Relaxed structures: Pb3TeO4I2

One point defect at a time was put into Pb3TeO4I2: O vacancy; I-on-Pb antisite (site 2 of 3); Pb vacancy (site 3 of 3). The perfect cell has 30 atoms. Its lattice was held, and the atoms relaxed.

Pb3TeO4I2 (C2), relaxed in r2SCAN:
{"group": "C2", "cell": {"a": 5.748, "b": 13.818, "c": 5.729, "beta": 90.0}, "sites": [["I", "2a", 0, 0.3453, 0], ["I", "2b", 0, 0.8347, 0.5], ["O", "4c", 0.2273, 0.096, 0.7287], ["O", "4c", 0.2274, 0.0961, 0.2712], ["Pb", "2a", 0, 0.6898, 0], ["Pb", "2a", 0, 0.9997, 0], ["Pb", "2b", 0, 0.4972, 0.5], ["Te", "2b", 0, 0.1534, 0.5]]}

Pb3TeO4I2 (C2), relaxed in PBEsol:
{"group": "C2", "cell": {"a": 5.703, "b": 13.473, "c": 5.693, "beta": 90.0}, "sites": [["I", "2a", 0, 0.3439, 0], ["I", "2b", 0, 0.8349, 0.5], ["O", "4c", 0.2297, 0.0963, 0.7308], ["O", "4c", 0.2298, 0.0964, 0.2691], ["Pb", "2a", 0, 0.6919, 0], ["Pb", "2a", 0, 0.9972, 0], ["Pb", "2b", 0, 0.4947, 0.5], ["Te", "2b", 0, 0.1561, 0.5]]}

Pb3TeO4I2 (C2), relaxed in r2SCAN+rVV10:
{"group": "C2", "cell": {"a": 5.722, "b": 13.558, "c": 5.706, "beta": 90.0}, "sites": [["I", "2a", 0, 0.3444, 0], ["I", "2b", 0, 0.8352, 0.5], ["O", "4c", 0.228, 0.0963, 0.7293], ["O", "4c", 0.2281, 0.0964, 0.2707], ["Pb", "2a", 0, 0.6906, 0], ["Pb", "2a", 0, 0.9982, 0], ["Pb", "2b", 0, 0.4956, 0.5], ["Te", "2b", 0, 0.155, 0.5]]}

A neutral O vacancy in Pb3TeO4I2 (C2), 30-atom cell, relaxed in r2SCAN:
29
Lattice="5.7294 5.7485 0 5.7294 -2.8742 -6.9089 -5.7294 2.8742 -6.9089" pbc="T T T"
Pb 5.696 5.695 -13.79
O 1.529 1.328 -12.452
O 4.29 4.265 -12.468
Pb 5.693 2.841 -11.191
Pb 0.302 3.074 -11.168
I 2.839 2.838 -9.192
I -2.884 2.858 -9.192
I 0.017 0.006 -9.051
I 8.585 2.85 -9.112
I 5.701 0.008 -8.986
I 0.003 5.752 -9.042
Pb 2.789 -0.025 -6.904
Pb -0.025 2.847 -6.912
Pb 5.7 2.937 -6.927
Pb 2.866 5.745 -6.949
O 7.337 1.61 -5.672
O -1.569 1.544 -5.583
O 1.539 1.554 -5.607
O 4.16 1.585 -5.591
O -1.574 4.144 -5.579
O 1.527 4.164 -5.61
O 4.134 4.196 -5.563
O 1.554 7.328 -5.626
O 7.124 4.279 -5.53
Te 8.669 2.934 -4.941
Te -2.873 2.852 -4.789
Te 2.844 2.872 -4.798
Pb 5.733 5.729 -4.248
Pb 2.912 2.843 -0.096

A neutral O vacancy in Pb3TeO4I2 (C2), 30-atom cell, relaxed in PBEsol:
29
Lattice="5.6925 5.7033 0 5.6925 -2.8517 -6.7364 -5.6925 2.8517 -6.7364" pbc="T T T"
O 1.503 1.328 -12.136
O 4.251 4.245 -12.15
Pb 5.679 2.824 -10.878
Pb 0.224 3.046 -10.857
I -2.852 2.829 -8.986
I 0.013 0.011 -8.863
I 2.834 2.8 -8.932
I 8.535 2.83 -8.889
I 5.677 0.001 -8.819
I -0.002 5.717 -8.824
Pb 2.809 -0.037 -6.765
Pb -0.022 2.832 -6.773
Pb 5.674 2.901 -6.792
Pb 2.841 5.697 -6.818
Pb 11.333 2.829 -6.724
O 1.535 1.531 -5.471
O 7.275 1.591 -5.517
O 1.506 4.15 -5.451
O 1.529 7.254 -5.48
O -1.545 1.516 -5.437
O 4.168 1.534 -5.425
O -1.557 4.125 -5.435
O 4.122 4.159 -5.432
O 7.09 4.25 -5.406
Te 8.611 2.92 -4.762
Te -2.859 2.832 -4.631
Te 2.831 2.846 -4.639
Pb 5.687 5.703 -4.127
Pb 2.877 2.827 -0.102

A neutral O vacancy in Pb3TeO4I2 (C2), 30-atom cell, relaxed in r2SCAN+rVV10:
29
Lattice="5.7064 5.7222 0 5.7064 -2.8611 -6.7791 -5.7064 2.8611 -6.7791" pbc="T T T"
Pb 5.668 5.678 -13.538
O 1.525 1.32 -12.217
O 4.264 4.249 -12.227
Pb 5.683 2.829 -10.962
Pb 0.253 3.052 -10.956
I -2.864 2.843 -9.026
I 2.831 2.82 -9.002
I 0.015 0.011 -8.909
I 8.551 2.84 -8.948
I 0.003 5.729 -8.881
I 5.685 0.003 -8.843
Pb 2.793 -0.027 -6.789
Pb -0.022 2.839 -6.804
Pb 5.682 2.921 -6.817
Pb 2.852 5.716 -6.847
O 7.301 1.601 -5.558
O -1.557 1.531 -5.476
O 1.538 1.546 -5.5
O 4.157 1.568 -5.471
O -1.562 4.127 -5.468
O 1.518 4.152 -5.495
O 4.121 4.176 -5.458
O 1.545 7.286 -5.515
O 7.098 4.259 -5.429
Te 8.632 2.924 -4.814
Te -2.86 2.838 -4.676
Te 2.834 2.862 -4.683
Pb 5.7 5.713 -4.161
Pb 2.896 2.832 -0.101

A neutral I-on-Pb antisite (site 2 of 3) in Pb3TeO4I2 (C2), 30-atom cell, spin-polarized, relaxed in r2SCAN:
30
Lattice="5.7294 5.7485 0 5.7294 -2.8742 -6.9089 -5.7294 2.8742 -6.9089" pbc="T T T"
Pb 0 0 -13.728
O 1.589 1.313 -12.549
O 4.14 4.435 -12.549
Pb 0.043 2.897 -11.187
Pb 5.686 2.852 -11.187
I 2.865 2.874 -9.191
I 5.802 0.197 -9.04
I -0.072 5.552 -9.04
I 0 0 -8.882
Pb 2.936 -0.006 -6.935
Pb 5.725 2.845 -6.9
Pb 0.004 2.903 -6.9
Pb 2.793 5.754 -6.935
O 1.705 1.683 -5.851
O 4.024 4.066 -5.851
O -1.729 1.731 -5.815
O 7.459 4.018 -5.815
O 4.292 -1.598 -5.478
O 4.285 1.503 -5.501
O 7.276 1.456 -5.529
O 1.444 4.245 -5.501
O -1.546 4.292 -5.529
O 1.437 7.347 -5.478
Te 2.865 2.874 -4.879
Te 8.608 2.838 -4.809
Te -2.879 2.91 -4.809
I 0 0 -3.372
I 2.811 -0.028 -2.54
I 2.918 5.776 -2.54
Pb 2.865 2.874 -0.006

A neutral I-on-Pb antisite (site 2 of 3) in Pb3TeO4I2 (C2), 30-atom cell, spin-polarized, relaxed in PBEsol:
30
Lattice="5.6925 5.7033 0 5.6925 -2.8517 -6.7364 -5.6925 2.8517 -6.7364" pbc="T T T"
Pb 0 0 -13.423
O 1.564 1.315 -12.214
O 4.128 4.388 -12.214
Pb 5.65 2.85 -10.873
Pb 0.042 2.853 -10.873
I 2.846 2.852 -8.962
I 5.766 0.193 -8.819
I -0.073 5.51 -8.819
I 0 0 -8.715
Pb 2.917 -0.009 -6.799
Pb 5.691 2.83 -6.757
Pb 0.001 2.873 -6.757
Pb 2.776 5.712 -6.799
O 1.668 1.642 -5.682
O 4.024 4.061 -5.682
O -1.681 1.681 -5.635
O 7.373 4.023 -5.635
O 4.26 1.486 -5.379
O 7.217 1.453 -5.395
O 1.432 4.217 -5.379
O -1.524 4.251 -5.395
O 4.253 -1.565 -5.348
O 1.44 7.268 -5.348
Te 2.846 2.852 -4.724
Te 8.542 2.824 -4.645
Te -2.85 2.879 -4.645
I 0 0 -3.338
I 2.795 -0.006 -2.464
I 2.897 5.709 -2.464
Pb 2.846 2.852 -0.044

A neutral I-on-Pb antisite (site 2 of 3) in Pb3TeO4I2 (C2), 30-atom cell, spin-polarized, relaxed in r2SCAN+rVV10:
30
Lattice="5.7064 5.7222 0 5.7064 -2.8611 -6.7791 -5.7064 2.8611 -6.7791" pbc="T T T"
Pb 0 0 -13.503
O 1.574 1.314 -12.306
O 4.132 4.408 -12.306
Pb 0.042 2.867 -10.962
Pb 5.664 2.855 -10.962
I 2.853 2.861 -9.007
I 5.767 0.177 -8.875
I -0.06 5.546 -8.875
I 0 0 -8.754
Pb 2.917 -0.01 -6.823
Pb 5.706 2.836 -6.783
Pb 0 2.887 -6.783
Pb 2.79 5.732 -6.823
O -1.703 1.707 -5.672
O 1.683 1.664 -5.72
O 7.409 4.015 -5.672
O 4.024 4.058 -5.72
O 4.266 -1.588 -5.38
O 4.265 1.496 -5.403
O 7.247 1.453 -5.428
O 1.442 4.226 -5.403
O -1.541 4.269 -5.428
O 1.44 7.31 -5.38
Te 2.853 2.861 -4.764
Te 8.573 2.823 -4.691
Te -2.867 2.899 -4.691
I 0 0 -3.382
I 2.802 -0.019 -2.475
I 2.905 5.741 -2.475
Pb 2.853 2.861 -0.037

A neutral Pb vacancy (site 3 of 3) in Pb3TeO4I2 (C2), 30-atom cell, relaxed in r2SCAN:
29
Lattice="5.7294 5.7485 0 5.7294 -2.8742 -6.9089 -5.7294 2.8742 -6.9089" pbc="T T T"
O 1.613 1.256 -12.642
O 4.178 4.317 -12.503
Pb 5.729 2.874 -11.205
I 2.839 2.812 -9.144
I 8.62 2.936 -9.144
I 0 5.748 -8.98
I 0.109 0.001 -8.878
I 5.62 -0.001 -8.878
Pb 2.86 5.763 -6.963
Pb 0.082 2.891 -6.923
Pb 5.729 2.874 -6.888
Pb 11.376 2.857 -6.923
O 7.332 1.491 -5.68
O -1.613 1.618 -5.733
O 4.127 4.258 -5.68
O -1.51 4.215 -5.586
O 1.551 4.306 -5.594
O 1.51 7.282 -5.586
O 4.188 -1.731 -5.496
O 1.541 1.731 -5.496
O 4.279 1.724 -5.428
O 7.18 4.025 -5.428
Te -2.865 2.874 -4.87
Te 8.572 2.781 -4.793
Te 2.887 2.967 -4.793
Pb 0.312 0.022 -4.408
Pb 5.417 -0.022 -4.408
I 2.865 0 -2.327
Pb 2.87 2.86 -0.054

A neutral Pb vacancy (site 3 of 3) in Pb3TeO4I2 (C2), 30-atom cell, relaxed in PBEsol:
29
Lattice="5.6925 5.7033 0 5.6925 -2.8517 -6.7364 -5.6925 2.8517 -6.7364" pbc="T T T"
O 1.562 1.287 -12.275
O 4.148 4.288 -12.202
Pb -0.222 2.828 -10.99
Pb 5.693 2.852 -10.903
I -2.846 2.852 -8.965
I 2.817 2.792 -8.931
I 8.568 2.911 -8.931
I 0 5.703 -8.756
I 0.131 -0.008 -8.707
I 5.561 0.008 -8.707
Pb 0.08 2.849 -6.783
Pb 11.305 2.854 -6.783
Pb 2.858 5.713 -6.83
Pb 5.693 2.852 -6.744
O 7.249 1.468 -5.518
O -1.562 1.565 -5.539
O -1.505 4.179 -5.466
O 4.136 4.235 -5.518
O 1.544 4.267 -5.466
O 1.505 7.228 -5.466
O 4.181 -1.683 -5.352
O 1.512 1.683 -5.352
O 4.26 1.684 -5.317
O 7.125 4.019 -5.317
Te -2.846 2.852 -4.701
Te 8.516 2.789 -4.642
Te 2.869 2.914 -4.642
Pb 0.222 0.024 -4.254
Pb 2.834 2.842 -0.094

A neutral Pb vacancy (site 3 of 3) in Pb3TeO4I2 (C2), 30-atom cell, relaxed in r2SCAN+rVV10:
29
Lattice="5.7064 5.7222 0 5.7064 -2.8611 -6.7791 -5.7064 2.8611 -6.7791" pbc="T T T"
O 1.59 1.268 -12.375
O 4.157 4.3 -12.273
Pb -0.26 2.839 -11.091
Pb 5.706 2.861 -10.979
I 2.835 2.798 -8.962
I -2.853 2.861 -9.032
I 8.578 2.924 -8.962
I 0 5.722 -8.83
I 0.127 -0.003 -8.729
I 5.579 0.003 -8.729
Pb 2.858 5.734 -6.856
Pb 0.078 2.872 -6.817
Pb 5.706 2.861 -6.779
Pb 11.334 2.85 -6.817
O 7.287 1.479 -5.559
O -1.59 1.593 -5.596
O 4.126 4.243 -5.559
O -1.511 4.193 -5.487
O 1.55 4.283 -5.494
O 1.511 7.251 -5.487
O 4.179 -1.709 -5.396
O 1.528 1.709 -5.396
O 4.26 1.705 -5.344
O 7.152 4.017 -5.344
Te 8.539 2.785 -4.689
Te -2.853 2.861 -4.75
Te 2.874 2.937 -4.689
Pb 0.26 0.023 -4.312
Pb 2.849 2.849 -0.077
